Relaxed surfaces of Al2WO6 (P-31m)

Miller indices refer to the conventional cell with roughly a = 4.8 Å, c = 4.3 Å. A slab's termination, or an adsorbate's site, needn't be the most stable one. Unless it was free, the lattice is the bulk crystal's, which may come from another functional.

A (0001) slab (6 Al, 18 O and 3 W atoms), relaxed in r2SCAN:
27
Lattice="4.7552 0 0 -2.3776 4.1182 0 0 0 27.561" pbc="T T F"
O 1.557 0.073 8.366
O 3.913 1.312 8.366
O 1.662 2.733 8.366
W 0 0 9.192
Al 2.378 1.373 9.277
O 3.09 0.093 10.554
O 0.913 1.396 10.554
O 3.13 2.63 10.554
Al 0 2.745 11.494
Al 2.378 1.373 11.819
O -0.745 1.377 12.667
O 1.557 2.785 12.667
O -0.813 4.074 12.667
W 0 0 13.781
O 3.19 0.044 14.894
O 0.82 1.333 14.894
O 3.122 2.741 14.894
Al 0 2.745 15.742
Al 2.378 1.373 16.067
O -0.752 1.488 17.007
O 1.465 2.723 17.007
O -0.713 4.025 17.007
Al 0 2.745 18.284
W 0 0 18.369
O 0.715 1.385 19.195
O -1.536 2.806 19.195
O 0.82 4.045 19.195

A (0001) slab (6 Al, 18 O and 3 W atoms), relaxed in r2SCAN with the first 9 atoms held:
27
Lattice="4.7552 0 0 -2.3776 4.1182 0 0 0 26.4518" pbc="T T F"
W 0 0 11.644
O 3.181 0 12.753
O 0.787 1.363 12.753
O -1.591 2.755 12.753
Al 2.378 1.373 13.781
Al 0 2.745 13.781
O 1.574 0 14.808
O -0.787 1.363 14.808
O 1.591 2.755 14.808
W 0 0 7.771
O 3.003 0 8.25
O 0.876 1.517 8.25
O -1.502 2.601 8.25
Al 2.378 1.373 9.528
Al 0 2.745 9.528
O 1.571 0 10.389
O -0.786 1.361 10.389
O 1.592 2.757 10.389
W 0 0 16.017
O 3.205 0 17.046
O 0.775 1.343 17.046
O -1.602 2.775 17.046
Al 2.378 1.373 18.156
Al 0 2.745 18.156
O 1.968 0 19.267
O -0.984 1.704 19.267
O 1.394 2.414 19.267

A (11-20) slab (10 Al, 30 O and 5 W atoms), relaxed in r2SCAN:
45
Lattice="4.2737 0 0 0 8.2363 0 0 0 25.8574" pbc="T T F"
O 0.564 0 7.188
O 1.295 2.785 7.375
O 1.295 5.452 7.375
Al 0.248 1.408 8.113
Al 0.248 6.829 8.113
W 2.052 4.118 8.311
O 3.414 2.753 8.82
O 3.414 5.483 8.82
O 3.154 0 9.027
O 1.04 1.389 9.771
O 1.074 4.118 9.813
O 1.04 6.847 9.771
W 2.176 0 10.54
Al 4.238 2.697 10.549
Al 4.238 5.539 10.549
O 3.242 4.118 11.303
O 3.235 1.38 11.354
O 3.235 6.857 11.354
O 1.01 0 12.131
O 1.022 2.77 12.143
O 1.022 5.467 12.143
Al 0 1.347 12.929
W 2.137 4.118 12.929
Al 0 6.889 12.929
O 3.264 0 13.726
O 3.252 2.77 13.714
O 3.252 5.467 13.714
O 1.039 1.38 14.503
O 1.039 6.857 14.503
O 1.031 4.118 14.554
W 2.098 0 15.317
Al 0.036 2.697 15.309
Al 0.036 5.539 15.309
O 3.199 4.118 16.045
O 3.234 1.389 16.087
O 3.234 6.847 16.087
O 1.12 0 16.83
O 0.86 2.753 17.037
O 0.86 5.483 17.037
W 2.221 4.118 17.546
Al 4.026 1.408 17.745
Al 4.026 6.829 17.745
O 2.979 2.785 18.482
O 2.979 5.452 18.482
O 3.71 0 18.669

A (10-11) slab (8 Al, 24 O and 4 W atoms), relaxed in r2SCAN:
36
Lattice="4.7552 0 0 2.3776 5.9349 0 0 0 27.1389" pbc="T T F"
O 4.011 4.871 7.344
O 1.508 3.67 8.246
O 3.18 0.621 8.751
W 4.834 4.715 8.821
Al 2.465 2.379 8.938
O 4.094 2.846 9.22
Al 4.699 1.19 9.776
O 3.154 5.459 9.789
O 1.538 1.896 10.35
O 5.545 4.474 10.842
O 3.915 0.937 11.361
Al 2.366 5.105 11.453
O 3.148 3.455 11.829
W 2.354 1.696 12.202
O 3.932 5.925 12.277
Al 4.752 4.188 12.454
O 5.552 2.542 12.896
O 6.352 4.974 13.276
O 3.159 1.621 13.863
O 3.958 4.052 14.243
Al 4.759 2.406 14.685
O 0.823 0.67 14.862
W 2.401 4.898 14.937
O 1.607 3.139 15.31
Al 2.39 1.489 15.686
O 5.595 5.658 15.778
O 3.966 2.121 16.297
O 3.217 4.699 16.789
O 1.601 1.136 17.35
Al 4.811 5.405 17.363
O 5.417 3.748 17.919
Al 2.29 4.216 18.201
W 4.676 1.88 18.318
O 3.953 0.038 18.388
O 3.248 2.925 18.893
O 0.744 1.723 19.795

A (10-10) slab (6 Al, 18 O and 3 W atoms), relaxed in r2SCAN:
27
Lattice="4.2737 0 0 0 4.7552 0 0 0 25.7218" pbc="T T F"
O 3.133 1.393 7.345
O 1.14 3.362 7.345
Al 0 0 7.603
W 2.137 2.378 8.641
O 0.995 0.838 8.785
O 3.278 3.917 8.785
O 3.233 1.6 10.081
O 1.04 3.155 10.081
Al 0 0 10.179
O 1.028 0.793 11.504
Al 0 2.378 11.463
O 3.246 3.962 11.504
W 2.137 0 12.861
O 3.248 1.568 12.861
O 1.026 3.188 12.861
O 1.028 0.793 14.218
O 3.246 3.962 14.218
Al 0 2.378 14.259
Al 0 0 15.542
O 3.233 1.6 15.641
O 1.04 3.155 15.641
O 0.995 0.838 16.937
O 3.278 3.917 16.937
W 2.137 2.378 17.081
Al 0 0 18.119
O 3.133 1.393 18.377
O 1.14 3.362 18.377

A (20-21) slab (12 Al, 36 O and 6 W atoms), relaxed in r2SCAN:
54
Lattice="4.7552 0 0 2.3776 9.4877 0 0 0 27.4341" pbc="T T F"
O 4.062 9.325 7.342
O 3.511 1.628 8.152
O 6.305 8.314 8.532
W 2.593 0.112 8.751
Al 4.849 2.472 8.931
O 1.413 3.666 9.224
O 0.94 1.065 9.57
Al 2.504 7.379 9.62
O 4.133 7.919 9.747
O 3.122 5.662 10.033
O 3.888 3.014 10.37
O 3.254 0.527 10.791
W 2.319 3.976 10.827
Al 4.687 6.585 10.805
O 6.323 7.428 11.14
Al 4.802 1.32 11.202
O 5.509 5.05 11.386
O 1.58 2.411 11.631
O 3.206 9.37 12.066
Al 2.426 0.822 12.374
O 3.927 6.84 12.402
O 3.129 4.424 12.587
O 3.992 1.787 12.885
W 2.343 7.849 12.906
Al 4.731 5.294 13.12
O 5.555 8.838 13.327
O 1.573 6.249 13.577
O 5.56 3.789 13.857
O 1.578 1.2 14.107
Al 2.402 4.743 14.314
W 4.79 2.189 14.528
O 3.141 8.251 14.549
O 4.004 5.614 14.847
O 3.206 3.197 15.032
Al 4.707 9.216 15.06
O 3.927 0.668 15.368
O 5.553 7.627 15.803
O 1.624 4.988 16.048
Al 2.33 8.718 16.233
O 0.81 2.61 16.294
O 1.501 0.023 16.643
Al 2.446 3.453 16.629
W 4.814 6.062 16.608
O 3.245 7.024 17.064
O 4.011 4.375 17.401
O 3 2.119 17.687
Al 4.629 2.659 17.814
O 6.193 8.973 17.864
O 5.719 6.372 18.21
Al 2.284 7.566 18.503
W 2.162 0.438 18.684
O 0.828 1.724 18.902
O 3.622 8.41 19.282
O 3.071 0.713 20.092

A (2-1-11) slab (20 Al, 60 O and 10 W atoms), relaxed in r2SCAN with the first 36 atoms held:
90
Lattice="8.2363 0 0 0 9.7811 0 0 0 25.1286" pbc="T T F"
W 0 0.445 10.675
W 4.118 5.335 10.675
O 0 2.179 11.511
O 2.755 2.187 11.525
O 5.481 2.187 11.525
O 1.363 7.078 11.525
O 4.118 7.07 11.511
O 6.873 7.078 11.525
Al 1.373 3.468 11.714
Al 6.864 3.468 11.714
Al 2.745 8.358 11.714
Al 5.491 8.358 11.714
O 2.755 4.748 11.902
O 5.481 4.748 11.902
O 0 4.756 11.916
O 1.363 9.639 11.902
O 4.118 9.647 11.916
O 6.873 9.639 11.902
W 4.118 1.6 12.752
W 0 6.491 12.752
O 1.363 3.343 13.603
O 4.118 3.335 13.589
O 6.873 3.343 13.603
O 0 8.226 13.589
O 2.755 8.234 13.603
O 5.481 8.234 13.603
Al 2.745 4.624 13.791
Al 5.491 4.624 13.791
Al 1.373 9.514 13.791
Al 6.864 9.514 13.791
O 0 1.022 13.994
O 2.755 1.014 13.98
O 5.481 1.014 13.98
O 1.363 5.904 13.98
O 4.118 5.912 13.994
O 6.873 5.904 13.98
O 4.891 5.291 6.694
O 8.166 0.46 6.814
Al 6.463 5.918 6.788
O 7.789 4.823 6.932
O 5.357 0.028 7.349
O 2.748 0.261 7.392
O 3.742 7.669 7.51
Al 6.769 0.982 7.569
Al 1.266 1.089 7.592
O 1.073 2.882 7.588
O 6.753 7.354 7.588
O 6.518 2.721 7.855
Al 4.106 6.06 7.995
W 4.024 9.205 8.416
W 8.164 3.991 8.522
O 0.114 5.853 9.214
O 4.126 1.297 9.288
O 2.822 5.915 9.284
Al 6.781 7.339 9.343
O 1.352 1.085 9.437
O 5.365 5.967 9.377
O 6.891 0.957 9.466
Al 5.573 2.405 9.527
Al 2.746 2.345 9.738
O 4.134 3.669 9.704
Al 1.389 7.126 9.705
O 0.021 8.464 9.734
O 2.694 8.483 9.807
O 5.397 8.536 9.771
O 1.398 3.617 9.862
O 6.904 3.683 9.92
W 0.016 2.744 14.93
W 4.123 7.576 14.923
O 2.807 4.354 15.494
Al 2.764 0.997 15.798
Al 5.459 1.015 15.805
O 5.473 4.55 15.772
Al 6.876 5.752 15.788
O 1.455 9.372 15.769
O 6.808 9.405 15.785
O 0.042 4.496 15.881
O 4.122 9.499 15.853
O 1.353 2.094 16.02
O 6.845 2.143 15.98
O 2.776 6.995 16.013
O 5.552 7.051 15.983
Al 1.649 5.512 16.179
O 4.071 2.079 16.547
O 0.035 6.805 16.546
W 0.011 8.651 16.592
W 4.09 3.978 16.995
O 2.654 4.857 17.732
O 0.034 9.142 18.203
O 5.107 4.057 18.368
